Relaxed structures: P42/mnm IrO2(110) on Pm-3m Po(100)

1 cell of IrO2(110) on 2 of Po(100), with [001] along [010]; the film is strained by +5.0% and +4.9% in the plane and −2.0% along its normal. The learned potential PET-MAD placed the film on the substrate, for up to three pairs of terminations. DFT then relaxed up to 6 Å on each side of the interface, with the rest of the substrate held and the rest of the film rigid, and the same atoms of each slab alone.

The interface (8 Ir, 16 O and 8 Po atoms), relaxed in r2SCAN+rVV10:
32
Lattice="3.3151 0 0 0 6.6302 0 0 0 38.4" pbc="T T F"
Po 3.304 3.278 7.411
Po 3.304 6.593 7.411
Po 0.005 3.299 10.847
Po 0.005 6.614 10.847
Po 0.044 6.618 14.063
Po 0.096 3.292 14.215
Po 0.197 2.383 17.315
Po 0.243 5.471 17.938
O 0.246 1.783 19.495
O 1.905 3.915 20.61
Ir 0.247 5.191 20.614
Ir 1.904 1.868 20.677
O 1.905 6.456 20.683
O 0.246 1.879 21.844
O 0.248 5.15 22.608
O 1.908 0.601 23.754
Ir 0.25 1.851 23.765
O 1.908 3.099 23.771
Ir 1.906 5.164 23.759
O 0.249 5.165 24.915
O 0.248 1.847 25.692
Ir 1.907 1.848 26.863
O 1.907 3.906 26.868
Ir 0.249 5.165 26.864
O 1.905 6.422 26.866
O 0.248 1.846 28.017
O 0.247 5.168 28.795
Ir 0.247 1.857 29.916
O 1.906 0.609 30.046
O 1.906 3.107 30.047
Ir 1.907 5.172 30.009
O 0.248 5.175 31.099

The strained slab of P42/mnm IrO2(110) alone (8 Ir and 16 O atoms), relaxed in r2SCAN+rVV10:
24
Lattice="3.3151 0 0 0 6.6302 0 0 0 25.6" pbc="T T F"
O 0.273 1.819 7.028
Ir 1.931 1.818 8.143
O 1.931 3.881 8.123
O 1.931 6.385 8.123
Ir 0.273 5.133 8.219
O 0.273 1.817 9.324
O 0.273 5.128 10.108
Ir 0.272 1.814 11.247
O 1.93 0.567 11.251
O 1.93 3.061 11.254
Ir 1.931 5.129 11.257
O 0.274 5.13 12.411
O 0.272 1.812 13.188
Ir 1.931 1.814 14.359
O 1.932 3.871 14.364
Ir 0.274 5.13 14.361
O 1.93 6.387 14.362
O 0.273 1.812 15.514
O 0.272 5.134 16.291
Ir 0.272 1.823 17.412
O 1.931 0.574 17.542
O 1.931 3.073 17.543
Ir 1.932 5.138 17.505
O 0.273 5.141 18.595
